Relaxed structures from a DFT study of Sc in place of Ga paired with O in place of N at the 180° domain wall on (21-30) in wurtzite GaN

They can include metastable forms and reference structures, such as a clean host or a free molecule. Learned potentials proposed many of the starting structures, and made any amorphous part.

The defect with the wall at one place (Ga107N107OSc, charge +1), relaxed in r2SCAN+rVV10:
216
Lattice="10.3488 0 0 0 8.4054 0 -0.0001 2.9988 28.1843" pbc="T T T"
N 2.782 0.244 0.389
N 7.956 0.244 0.39
Ga 4.756 0.26 0.396
Ga 9.931 0.26 0.395
N 0.194 2.029 0.739
Ga 2.17 2.013 0.74
N 5.369 2.029 0.741
Ga 7.344 2.013 0.741
N 2.779 5.657 1.439
Ga 4.758 5.661 1.448
N 7.952 5.657 1.44
Ga 9.932 5.661 1.446
Ga 2.149 7.442 1.742
Ga 7.323 7.442 1.743
N 0.211 7.45 1.754
N 5.385 7.451 1.757
Ga 4.735 2.649 2.443
Ga 9.91 2.65 2.44
N 2.794 2.651 2.451
N 7.968 2.651 2.452
N 0.209 4.441 2.795
Ga 2.151 4.447 2.786
N 5.383 4.441 2.801
Ga 7.325 4.447 2.787
N 2.791 8.052 3.484
Ga 4.737 8.055 3.487
N 7.965 8.053 3.485
Ga 9.911 8.055 3.484
N 0.204 1.447 3.83
Ga 2.152 1.444 3.829
N 5.379 1.448 3.836
Ga 7.326 1.444 3.83
N 2.793 5.047 4.527
Ga 4.739 5.048 4.527
N 7.966 5.048 4.529
Ga 9.913 5.048 4.519
N 0.205 6.848 4.865
Ga 2.155 6.848 4.86
N 5.38 6.849 4.871
Ga 7.329 6.849 4.861
N 2.793 2.047 5.566
Ga 4.741 2.047 5.561
N 7.967 2.048 5.568
Ga 9.916 2.046 5.553
N 0.207 3.845 5.901
Ga 2.155 3.847 5.901
N 5.38 3.846 5.918
Ga 7.328 3.847 5.903
N 2.794 7.449 6.602
Ga 4.741 7.449 6.596
Ga 9.917 7.449 6.59
N 7.968 7.45 6.604
N 0.207 0.842 6.943
Ga 2.155 0.843 6.939
Ga 7.329 0.845 6.941
N 5.381 0.844 6.955
N 2.796 4.447 7.644
Ga 4.743 4.449 7.641
N 7.967 4.449 7.649
Ga 9.918 4.448 7.619
N 0.206 6.245 7.979
Ga 2.154 6.247 7.972
N 5.38 6.251 7.992
Ga 7.326 6.25 7.973
N 2.793 1.442 8.682
Ga 4.739 1.446 8.673
N 7.97 1.444 8.687
Ga 9.92 1.444 8.662
N 0.206 3.247 9.002
Ga 2.152 3.241 9.007
N 5.382 3.243 9.041
Ga 7.327 3.241 9.008
Ga 9.918 6.838 9.703
N 2.798 6.851 9.717
Ga 4.738 6.851 9.716
N 7.973 6.854 9.721
N 0.21 8.628 10.045
Ga 2.152 8.642 10.057
N 5.386 8.649 10.073
Ga 7.325 8.643 10.056
Ga 9.922 3.857 10.722
N 2.807 3.846 10.756
N 7.977 3.85 10.774
Ga 4.739 3.864 10.758
N 0.193 5.639 11.079
Ga 2.173 5.636 11.062
N 5.367 5.643 11.083
Ga 7.343 5.641 11.058
Ga 9.939 9.265 11.737
N 2.79 9.259 11.775
Ga 4.759 9.27 11.775
N 7.956 9.268 11.788
N 0.207 2.622 12.036
Ga 2.181 2.623 12.092
Ga 7.326 2.616 12.063
N 5.394 2.653 12.154
N 2.234 6.247 12.916
N 7.398 6.245 12.914
Ga 0.258 6.291 12.908
Ga 5.425 6.27 12.912
Ga 2.84 8.021 13.271
N 4.818 8.035 13.274
Ga 8.029 8.02 13.268
N 10 8.059 13.263
N 2.351 3.238 13.94
Sc 0.259 3.246 13.97
Ga 5.29 3.245 13.959
O 7.458 3.252 13.979
Ga 2.876 5.058 14.28
N 4.833 5.054 14.291
Ga 8.041 5.131 14.307
N 9.942 5.147 14.308
Ga 0.274 8.615 15.005
N 2.219 8.645 14.989
Ga 5.446 8.63 14.985
N 7.386 8.641 14.978
Ga 2.873 2.026 15.346
N 4.835 2.031 15.343
Ga 8.038 1.977 15.417
N 9.94 1.966 15.42
N 2.227 5.64 16.018
N 7.386 5.636 16.033
Ga 5.441 5.648 16.051
Ga 0.278 5.659 16.058
Ga 2.859 7.442 16.388
N 4.808 7.446 16.376
Ga 8.038 7.44 16.396
N 9.981 7.44 16.401
Ga 0.274 2.624 17.119
N 2.224 2.635 17.066
Ga 5.441 2.646 17.096
N 7.385 2.649 17.076
Ga 2.853 4.441 17.422
N 4.803 4.443 17.415
Ga 8.04 4.444 17.433
N 9.987 4.435 17.416
Ga 0.272 8.047 18.135
N 2.22 8.044 18.109
Ga 5.443 8.045 18.121
N 7.393 8.047 18.107
Ga 2.858 9.843 18.472
N 4.806 9.845 18.458
Ga 8.034 9.844 18.483
N 9.979 9.841 18.489
N 2.22 5.042 19.146
N 7.394 5.044 19.147
Ga 0.273 5.043 19.165
Ga 5.444 5.045 19.161
Ga 2.858 6.843 19.506
N 4.807 6.844 19.495
Ga 8.033 6.844 19.509
N 9.981 6.841 19.502
Ga 0.273 10.447 20.22
N 2.221 10.447 20.192
Ga 5.443 10.447 20.204
N 7.391 10.449 20.194
Ga 2.859 3.843 20.543
N 4.807 3.843 20.533
Ga 8.034 3.844 20.546
N 9.981 3.843 20.538
Ga 0.272 7.444 21.243
N 2.22 7.445 21.228
Ga 5.446 7.446 21.238
N 7.394 7.446 21.228
Ga 2.859 9.245 21.586
N 4.807 9.245 21.577
Ga 8.033 9.245 21.588
N 9.981 9.243 21.586
Ga 0.272 4.444 22.279
N 2.221 4.444 22.266
Ga 5.446 4.444 22.275
N 7.394 4.445 22.267
Ga 2.86 6.244 22.621
N 4.808 6.244 22.613
Ga 8.034 6.244 22.622
N 9.982 6.243 22.617
Ga 0.272 9.846 23.324
N 2.221 9.847 23.311
Ga 5.446 9.847 23.319
N 7.395 9.848 23.311
Ga 2.862 3.243 23.654
N 4.809 3.244 23.651
Ga 8.037 3.243 23.655
N 9.984 3.244 23.654
N 2.222 6.843 24.346
Ga 5.449 6.847 24.35
N 7.396 6.843 24.346
Ga 0.274 6.847 24.352
Ga 2.864 8.641 24.694
N 4.81 8.644 24.695
Ga 8.038 8.641 24.695
N 9.984 8.643 24.699
Ga 0.276 3.844 25.394
N 2.218 3.85 25.38
Ga 5.45 3.844 25.393
N 7.393 3.85 25.381
Ga 2.866 5.641 25.737
N 4.807 5.64 25.728
Ga 8.04 5.641 25.738
N 9.981 5.639 25.729
N 2.216 9.246 26.424
N 7.39 9.246 26.424
Ga 0.278 9.254 26.439
Ga 5.452 9.254 26.437
Ga 2.844 11.035 26.732
N 4.823 11.039 26.741
Ga 8.018 11.035 26.732
N 9.997 11.039 26.741
Ga 0.257 6.279 27.439
N 2.233 6.262 27.44
Ga 5.431 6.278 27.439
N 7.407 6.261 27.44
Ga 2.845 8.031 27.784
N 4.82 8.047 27.791
Ga 8.018 8.031 27.785
N 9.993 8.047 27.79

The defect with the wall at one place (Ga107N107OSc, charge +1), relaxed in r2SCAN+rVV10:
216
Lattice="10.3488 0 0 0 8.4054 0 -0.0001 2.9988 28.1843" pbc="T T T"
N 2.782 0.244 0.39
N 7.956 0.244 0.39
Ga 4.756 0.26 0.396
Ga 9.931 0.26 0.395
N 0.194 2.029 0.739
Ga 2.17 2.013 0.741
N 5.368 2.029 0.741
Ga 7.344 2.012 0.741
N 2.778 5.658 1.439
Ga 4.757 5.661 1.448
N 7.952 5.658 1.439
Ga 9.931 5.662 1.445
Ga 2.149 7.442 1.742
Ga 7.323 7.442 1.743
N 0.21 7.45 1.755
N 5.385 7.451 1.757
Ga 4.735 2.65 2.443
Ga 9.909 2.65 2.44
N 2.794 2.651 2.452
N 7.968 2.651 2.453
N 0.208 4.441 2.794
Ga 2.15 4.447 2.785
N 5.382 4.441 2.8
Ga 7.324 4.447 2.786
N 2.79 8.052 3.485
Ga 4.736 8.055 3.487
N 7.964 8.053 3.485
Ga 9.911 8.055 3.484
N 0.204 1.446 3.83
Ga 2.151 1.443 3.829
N 5.378 1.448 3.836
Ga 7.325 1.444 3.83
N 2.792 5.048 4.526
Ga 4.737 5.048 4.525
N 7.965 5.048 4.527
Ga 9.912 5.049 4.517
N 0.204 6.848 4.867
Ga 2.154 6.849 4.861
N 5.379 6.849 4.872
Ga 7.328 6.85 4.861
N 2.792 2.046 5.566
Ga 4.74 2.046 5.56
N 7.966 2.047 5.568
Ga 9.915 2.045 5.554
N 0.206 3.845 5.897
Ga 2.154 3.847 5.899
N 5.379 3.846 5.914
Ga 7.326 3.847 5.9
N 2.792 7.449 6.604
Ga 9.916 7.45 6.59
Ga 4.74 7.451 6.595
N 7.967 7.451 6.604
N 0.205 0.843 6.945
Ga 2.153 0.844 6.94
Ga 7.328 0.845 6.941
N 5.38 0.845 6.955
N 2.795 4.448 7.64
Ga 4.741 4.448 7.635
N 7.966 4.45 7.643
Ga 9.915 4.448 7.613
N 0.205 6.242 7.979
Ga 2.154 6.246 7.977
N 5.379 6.249 7.991
Ga 7.326 6.25 7.975
N 2.791 1.445 8.686
Ga 4.739 1.445 8.677
N 7.968 1.446 8.689
Ga 9.92 1.443 8.668
Ga 2.151 3.247 9.006
N 5.38 3.246 9.036
Ga 7.325 3.246 9.004
N 0.205 3.251 8.997
N 2.79 6.843 9.723
N 7.967 6.845 9.722
Ga 9.917 6.839 9.698
Ga 4.735 6.853 9.708
N 0.203 8.63 10.05
Ga 7.324 8.64 10.048
Ga 2.15 8.64 10.051
N 5.379 8.652 10.078
Ga 9.921 3.852 10.715
N 2.801 3.854 10.752
Ga 4.737 3.857 10.751
N 7.972 3.856 10.765
N 0.204 5.644 11.109
Ga 2.15 5.648 11.108
N 5.378 5.646 11.104
Ga 7.313 5.649 11.091
N 2.803 9.243 11.799
Ga 4.734 9.246 11.806
Ga 9.921 9.24 11.771
N 7.975 9.25 11.813
N 0.202 2.613 12.02
Ga 7.326 2.614 12.043
Ga 2.178 2.626 12.079
N 5.391 2.644 12.141
N 2.788 6.264 12.825
Ga 4.761 6.287 12.806
N 7.931 6.26 12.809
Ga 9.919 6.311 12.803
Ga 2.171 8.037 13.167
Ga 7.331 8.037 13.161
N 0.194 8.07 13.172
N 5.364 8.055 13.177
N 2.342 3.233 13.931
Ga 5.307 3.248 13.947
Sc 0.253 3.247 13.955
O 7.454 3.244 13.969
Ga 2.862 5.031 14.315
N 4.867 5.041 14.305
Ga 8.015 5.103 14.339
N 9.956 5.129 14.334
Ga 0.256 8.621 15.043
N 2.238 8.648 15.014
Ga 5.421 8.64 15.027
N 7.399 8.642 15.008
Ga 2.874 2.021 15.338
N 4.832 2.041 15.336
Ga 8.041 1.97 15.415
N 9.94 1.973 15.419
N 2.226 5.642 16.025
Ga 5.442 5.646 16.045
N 7.382 5.64 16.043
Ga 0.281 5.657 16.056
Ga 2.859 7.443 16.384
N 4.802 7.438 16.382
Ga 8.04 7.442 16.392
N 9.979 7.433 16.408
Ga 0.278 2.629 17.119
N 2.227 2.637 17.063
Ga 5.442 2.651 17.094
N 7.387 2.652 17.073
Ga 2.857 4.439 17.429
N 4.805 4.445 17.417
Ga 8.045 4.442 17.439
N 9.989 4.437 17.421
Ga 0.276 8.047 18.142
N 2.222 8.042 18.112
Ga 5.447 8.045 18.126
N 7.395 8.045 18.11
Ga 2.858 9.842 18.468
N 4.808 9.845 18.455
Ga 8.034 9.843 18.481
N 9.981 9.842 18.487
N 2.221 5.043 19.148
N 7.396 5.045 19.15
Ga 0.274 5.043 19.168
Ga 5.446 5.045 19.162
Ga 2.86 6.844 19.508
N 4.809 6.844 19.497
Ga 8.035 6.845 19.511
N 9.982 6.841 19.505
Ga 0.275 10.447 20.22
N 2.223 10.447 20.191
Ga 5.444 10.447 20.203
N 7.393 10.449 20.193
Ga 2.86 3.842 20.545
N 4.808 3.843 20.534
Ga 8.035 3.844 20.548
N 9.982 3.843 20.541
Ga 0.273 7.445 21.245
N 2.221 7.445 21.23
Ga 5.447 7.446 21.24
N 7.395 7.447 21.23
Ga 2.86 9.245 21.585
N 4.808 9.246 21.576
Ga 8.034 9.246 21.588
N 9.982 9.243 21.586
Ga 0.273 4.444 22.28
N 2.222 4.444 22.267
Ga 5.447 4.443 22.276
N 7.395 4.445 22.268
Ga 2.861 6.244 22.622
N 4.809 6.243 22.614
Ga 8.035 6.244 22.623
N 9.983 6.243 22.619
Ga 0.273 9.847 23.324
N 2.222 9.848 23.31
Ga 5.446 9.847 23.318
N 7.396 9.848 23.311
Ga 2.863 3.243 23.655
N 4.81 3.244 23.652
Ga 8.038 3.243 23.656
N 9.984 3.243 23.655
N 2.223 6.843 24.347
N 7.397 6.844 24.347
Ga 0.275 6.847 24.353
Ga 5.449 6.847 24.351
Ga 2.865 8.641 24.694
N 4.811 8.644 24.695
Ga 8.039 8.641 24.695
N 9.985 8.643 24.699
Ga 0.276 3.844 25.395
N 2.219 3.85 25.381
Ga 5.451 3.844 25.393
N 7.393 3.85 25.381
Ga 2.866 5.641 25.738
N 4.807 5.639 25.729
Ga 8.04 5.641 25.738
N 9.981 5.639 25.73
N 2.216 9.246 26.424
N 7.39 9.246 26.424
Ga 0.278 9.254 26.439
Ga 5.452 9.254 26.437
Ga 2.844 11.035 26.732
N 4.823 11.039 26.741
Ga 8.018 11.035 26.733
N 9.997 11.039 26.741
Ga 0.257 6.279 27.44
N 2.233 6.262 27.441
Ga 5.431 6.278 27.439
N 7.407 6.261 27.441
Ga 2.845 8.032 27.784
N 4.82 8.047 27.791
Ga 8.018 8.031 27.784
N 9.993 8.047 27.79

The defect with the wall at one place (Ga107N107OSc, charge +1), relaxed in r2SCAN+rVV10:
216
Lattice="10.3488 0 0 0 8.4054 0 -0.0001 2.9988 28.1843" pbc="T T T"
N 2.786 0.244 0.392
N 7.96 0.244 0.392
Ga 4.761 0.26 0.398
Ga 9.935 0.26 0.397
N 0.198 2.029 0.741
Ga 2.174 2.013 0.742
N 5.372 2.03 0.742
Ga 7.348 2.013 0.743
N 2.783 5.658 1.441
Ga 4.761 5.662 1.45
N 7.956 5.658 1.442
Ga 9.935 5.662 1.447
Ga 2.153 7.443 1.745
Ga 7.327 7.443 1.745
N 0.214 7.451 1.757
N 5.389 7.451 1.76
Ga 4.739 2.65 2.444
Ga 9.913 2.65 2.441
N 2.798 2.652 2.453
N 7.972 2.652 2.454
N 0.212 4.442 2.796
Ga 2.155 4.448 2.787
N 5.386 4.442 2.802
Ga 7.328 4.448 2.788
N 2.794 8.053 3.487
Ga 4.74 8.056 3.489
N 7.968 8.053 3.488
Ga 9.915 8.056 3.486
N 0.208 1.447 3.831
Ga 2.155 1.444 3.83
N 5.382 1.448 3.837
Ga 7.329 1.445 3.831
N 2.796 5.049 4.527
Ga 4.741 5.049 4.527
N 7.969 5.049 4.53
Ga 9.916 5.05 4.519
N 0.208 6.849 4.868
Ga 2.158 6.849 4.863
N 5.383 6.849 4.874
Ga 7.332 6.85 4.864
N 2.796 2.048 5.567
Ga 4.744 2.047 5.561
N 7.97 2.049 5.569
Ga 9.918 2.047 5.553
N 0.209 3.846 5.899
Ga 2.158 3.848 5.901
N 5.383 3.847 5.916
Ga 7.33 3.848 5.904
N 2.796 7.45 6.606
Ga 4.743 7.451 6.599
N 7.97 7.451 6.607
Ga 9.919 7.45 6.592
N 0.209 0.844 6.943
Ga 2.157 0.845 6.94
Ga 7.33 0.845 6.941
N 5.383 0.846 6.955
N 2.798 4.449 7.642
Ga 4.744 4.449 7.637
N 7.969 4.45 7.648
Ga 9.918 4.45 7.613
N 0.208 6.244 7.981
Ga 2.158 6.247 7.979
N 5.382 6.25 7.996
Ga 7.329 6.25 7.979
N 2.794 1.447 8.684
Ga 4.742 1.445 8.676
N 7.971 1.447 8.688
Ga 9.922 1.445 8.663
Ga 2.156 3.248 9.011
N 5.384 3.246 9.036
Ga 7.329 3.246 9.012
N 0.207 3.251 8.997
N 2.794 6.846 9.726
Ga 4.741 6.85 9.718
N 7.969 6.847 9.729
Ga 9.921 6.839 9.702
N 0.206 8.633 10.043
Ga 7.326 8.645 10.048
Ga 2.154 8.645 10.051
N 5.382 8.653 10.075
Ga 4.74 3.857 10.749
Ga 9.923 3.857 10.708
N 7.967 3.846 10.778
N 2.801 3.853 10.754
N 0.201 5.65 11.114
Ga 2.152 5.647 11.101
N 5.378 5.649 11.117
Ga 7.319 5.649 11.092
N 2.805 9.247 11.797
Ga 4.739 9.236 11.804
Ga 9.923 9.238 11.758
N 7.971 9.258 11.811
N 0.229 2.613 12.022
Ga 2.163 2.634 12.103
Ga 7.287 2.619 12.08
N 5.371 2.646 12.17
N 7.974 6.234 12.842
N 2.8 6.253 12.846
Ga 4.734 6.253 12.848
Ga 9.92 6.296 12.841
Ga 2.17 8.046 13.155
N 5.369 8.036 13.17
Ga 7.34 8.035 13.152
N 0.187 8.078 13.16
N 2.687 3.255 13.876
Ga 4.706 3.272 13.87
O 7.928 3.256 13.872
Sc 10.057 3.265 13.87
N 5.364 5.029 14.216
Ga 2.176 5.079 14.23
Ga 7.315 5.091 14.216
N 0.193 5.171 14.252
Ga 0.263 8.616 15.035
N 2.23 8.632 15.01
N 7.402 8.641 14.998
Ga 5.417 8.661 15.01
Ga 2.827 1.999 15.38
N 4.803 2.03 15.35
N 9.981 1.967 15.441
Ga 8.057 1.94 15.451
N 7.411 5.637 16.049
Ga 5.418 5.65 16.08
Ga 0.28 5.678 16.114
N 2.256 5.65 16.076
Ga 2.873 7.441 16.386
N 4.812 7.447 16.373
Ga 8.04 7.428 16.381
N 9.973 7.445 16.41
Ga 0.285 2.633 17.133
N 2.22 2.64 17.085
Ga 5.44 2.641 17.072
N 7.388 2.651 17.071
Ga 2.867 4.437 17.435
N 4.81 4.433 17.424
Ga 8.045 4.444 17.43
N 9.986 4.433 17.43
N 2.227 8.047 18.114
Ga 5.453 8.048 18.125
N 7.4 8.044 18.104
Ga 0.28 8.055 18.145
Ga 2.867 9.841 18.481
N 4.815 9.847 18.456
Ga 8.036 9.839 18.487
N 9.981 9.845 18.497
N 7.401 5.042 19.148
Ga 0.28 5.043 19.178
N 2.226 5.041 19.157
Ga 5.453 5.042 19.168
Ga 2.863 6.843 19.508
N 4.813 6.843 19.494
Ga 8.038 6.844 19.507
N 9.987 6.842 19.505
Ga 0.278 10.448 20.227
N 2.227 10.447 20.199
Ga 5.448 10.447 20.203
N 7.396 10.449 20.195
N 4.813 3.842 20.538
Ga 8.039 3.844 20.549
N 9.986 3.843 20.547
Ga 2.865 3.843 20.552
Ga 0.277 7.445 21.247
N 2.225 7.445 21.232
Ga 5.45 7.445 21.239
N 7.399 7.446 21.228
Ga 2.865 9.244 21.591
N 4.813 9.245 21.578
Ga 8.037 9.245 21.59
N 9.985 9.243 21.591
Ga 0.277 4.445 22.286
N 2.225 4.444 22.273
Ga 5.451 4.443 22.279
N 7.399 4.445 22.27
Ga 2.865 6.244 22.625
N 4.813 6.243 22.615
Ga 8.038 6.244 22.623
N 9.986 6.243 22.62
Ga 0.276 9.846 23.328
N 2.226 9.847 23.315
Ga 5.45 9.847 23.32
N 7.399 9.848 23.313
Ga 2.867 3.242 23.659
N 4.814 3.243 23.655
Ga 8.041 3.243 23.658
N 9.988 3.243 23.659
N 2.227 6.843 24.349
N 7.401 6.843 24.348
Ga 0.279 6.847 24.355
Ga 5.453 6.847 24.352
Ga 2.869 8.64 24.698
N 4.815 8.644 24.697
Ga 8.042 8.641 24.697
N 9.988 8.643 24.702
Ga 0.28 3.844 25.398
N 2.222 3.85 25.385
Ga 5.454 3.844 25.396
N 7.396 3.85 25.383
Ga 2.87 5.641 25.74
N 4.811 5.639 25.73
Ga 8.044 5.641 25.739
N 9.985 5.639 25.732
N 2.22 9.246 26.427
N 7.394 9.246 26.426
Ga 0.282 9.254 26.441
Ga 5.456 9.254 26.439
Ga 2.848 11.035 26.736
N 4.827 11.039 26.743
Ga 8.022 11.035 26.735
N 10.001 11.039 26.744
Ga 0.261 6.279 27.441
N 2.236 6.262 27.442
Ga 5.435 6.278 27.441
N 7.41 6.262 27.442
Ga 2.849 8.032 27.787
N 4.824 8.047 27.793
Ga 8.022 8.032 27.786
N 9.996 8.046 27.793

The defect with the wall at one place (Ga107N107OSc, charge +1), relaxed in r2SCAN+rVV10:
216
Lattice="10.3488 0 0 0 8.4054 0 -0.0001 2.9988 28.1843" pbc="T T T"
N 2.786 0.244 0.392
N 7.959 0.244 0.391
Ga 4.76 0.26 0.399
Ga 9.934 0.26 0.397
N 0.197 2.03 0.742
Ga 2.173 2.012 0.743
N 5.372 2.03 0.743
Ga 7.347 2.012 0.743
N 2.781 5.657 1.442
N 7.955 5.657 1.442
Ga 9.934 5.662 1.448
Ga 4.76 5.662 1.451
Ga 2.151 7.442 1.745
Ga 7.325 7.442 1.744
N 0.213 7.451 1.758
N 5.387 7.451 1.76
Ga 4.737 2.649 2.445
Ga 9.911 2.649 2.443
N 2.796 2.651 2.455
N 7.97 2.651 2.455
N 0.209 4.441 2.799
Ga 2.152 4.447 2.788
N 5.384 4.441 2.803
Ga 7.326 4.447 2.788
N 2.791 8.052 3.488
Ga 4.737 8.055 3.49
N 7.965 8.052 3.488
Ga 9.911 8.055 3.487
N 0.204 1.447 3.834
Ga 2.152 1.443 3.831
N 5.378 1.447 3.838
Ga 7.326 1.444 3.832
N 2.791 5.047 4.53
Ga 4.737 5.048 4.529
N 7.965 5.047 4.531
Ga 9.912 5.048 4.522
N 0.204 6.848 4.87
Ga 2.154 6.848 4.864
N 5.379 6.848 4.874
Ga 7.328 6.849 4.864
N 2.791 2.046 5.569
Ga 4.739 2.046 5.562
N 7.965 2.047 5.57
Ga 9.914 2.045 5.556
N 0.205 3.845 5.905
Ga 2.153 3.846 5.904
N 5.378 3.845 5.917
Ga 7.325 3.846 5.904
N 2.791 7.449 6.606
Ga 4.738 7.449 6.598
N 7.965 7.45 6.607
Ga 9.914 7.449 6.593
N 0.204 0.843 6.948
Ga 2.152 0.843 6.943
Ga 7.325 0.844 6.942
N 5.378 0.844 6.957
N 2.792 4.446 7.646
Ga 4.738 4.447 7.638
N 7.965 4.448 7.649
Ga 9.914 4.448 7.621
N 0.203 6.243 7.983
Ga 2.152 6.246 7.979
N 5.377 6.248 7.994
Ga 7.323 6.248 7.977
N 2.789 1.445 8.687
Ga 4.736 1.445 8.678
N 7.965 1.445 8.69
Ga 9.915 1.443 8.667
N 0.201 3.247 9.008
Ga 2.15 3.245 9.016
N 5.378 3.245 9.038
Ga 7.324 3.245 9.011
N 2.788 6.846 9.723
Ga 4.735 6.847 9.714
N 7.964 6.844 9.726
Ga 9.915 6.839 9.703
N 0.2 8.634 10.053
Ga 2.15 8.644 10.057
N 5.378 8.648 10.075
Ga 7.323 8.64 10.051
Ga 9.925 3.849 10.725
N 7.964 3.845 10.78
N 2.787 3.851 10.761
Ga 4.726 3.855 10.752
N 0.197 5.649 11.11
Ga 2.147 5.65 11.1
N 5.373 5.649 11.115
Ga 7.314 5.649 11.09
N 2.789 9.238 11.803
Ga 4.726 9.235 11.797
N 7.964 9.249 11.813
Ga 9.923 9.238 11.767
Ga 7.256 2.606 12.048
N 0.222 2.62 12.067
Ga 2.161 2.633 12.122
N 5.351 2.644 12.163
Ga 4.724 6.25 12.839
N 7.971 6.239 12.836
N 2.789 6.256 12.841
Ga 9.924 6.275 12.837
N 5.382 8.041 13.194
Ga 7.318 8.043 13.189
N 0.202 8.067 13.185
Ga 2.147 8.05 13.196
N 2.759 3.241 13.893
Ga 4.707 3.249 13.904
O 7.847 3.241 13.891
Sc 9.921 3.245 13.902
N 5.344 5.037 14.212
N 0.198 5.13 14.234
Ga 2.181 5.06 14.213
Ga 7.283 5.115 14.201
Ga 9.958 8.644 14.928
N 2.78 8.655 14.909
Ga 4.746 8.668 14.904
N 7.969 8.658 14.893
N 0.206 1.985 15.345
Ga 2.183 2.016 15.288
N 5.352 2.046 15.263
Ga 7.286 1.951 15.32
N 7.409 5.631 16.038
N 2.256 5.644 16.059
Ga 0.287 5.675 16.09
Ga 5.418 5.66 16.073
Ga 2.854 7.418 16.417
N 4.833 7.437 16.399
Ga 8.029 7.405 16.415
N 9.993 7.427 16.422
N 7.415 2.65 17.092
N 2.264 2.655 17.114
Ga 5.419 2.662 17.131
Ga 0.289 2.643 17.164
Ga 2.876 4.442 17.43
Ga 8.055 4.435 17.418
N 9.993 4.439 17.421
N 4.814 4.45 17.426
Ga 5.461 8.05 18.12
N 7.403 8.05 18.107
Ga 0.288 8.054 18.131
N 2.229 8.054 18.117
Ga 2.876 9.845 18.477
N 4.819 9.841 18.468
Ga 8.049 9.844 18.47
N 9.988 9.839 18.491
N 7.411 5.045 19.14
N 2.233 5.049 19.154
Ga 0.287 5.05 19.172
Ga 5.464 5.053 19.172
Ga 2.872 6.846 19.513
N 4.821 6.85 19.498
Ga 8.048 6.844 19.509
N 9.995 6.847 19.503
Ga 0.287 10.448 20.225
N 2.234 10.448 20.2
Ga 5.461 10.449 20.212
N 7.407 10.448 20.19
Ga 2.87 3.845 20.547
N 4.82 3.845 20.535
Ga 8.046 3.845 20.542
N 9.994 3.845 20.539
Ga 0.284 7.447 21.245
N 2.232 7.449 21.233
Ga 5.457 7.448 21.241
N 7.406 7.447 21.227
Ga 2.871 9.248 21.592
N 4.819 9.247 21.581
Ga 8.045 9.247 21.587
N 9.992 9.245 21.589
Ga 0.283 4.446 22.281
N 2.232 4.446 22.27
Ga 5.457 4.445 22.278
N 7.406 4.446 22.265
Ga 2.87 6.246 22.624
N 4.819 6.245 22.615
Ga 8.044 6.245 22.622
N 9.992 6.245 22.618
Ga 0.281 9.848 23.327
N 2.231 9.849 23.316
Ga 5.456 9.848 23.323
N 7.405 9.849 23.312
Ga 2.872 3.244 23.658
N 4.819 3.245 23.654
Ga 8.046 3.245 23.655
N 9.993 3.245 23.656
N 2.231 6.844 24.349
N 7.405 6.844 24.347
Ga 0.283 6.848 24.354
Ga 5.457 6.848 24.352
Ga 2.872 8.642 24.698
N 4.819 8.645 24.698
Ga 8.046 8.642 24.695
N 9.992 8.644 24.701
Ga 0.283 3.845 25.396
Ga 5.457 3.845 25.396
N 2.226 3.851 25.384
N 7.4 3.85 25.381
Ga 2.873 5.642 25.74
N 4.814 5.641 25.73
Ga 8.047 5.642 25.739
N 9.988 5.64 25.731
N 2.222 9.246 26.427
N 7.396 9.246 26.425
Ga 0.284 9.255 26.442
Ga 5.458 9.255 26.441
Ga 2.85 11.036 26.735
N 4.829 11.04 26.744
Ga 8.024 11.036 26.733
N 10.003 11.04 26.743
Ga 0.262 6.279 27.442
N 2.238 6.262 27.443
Ga 5.436 6.279 27.442
N 7.412 6.261 27.442
Ga 2.849 8.031 27.787
N 4.824 8.048 27.794
Ga 8.023 8.031 27.786
N 9.998 8.047 27.793
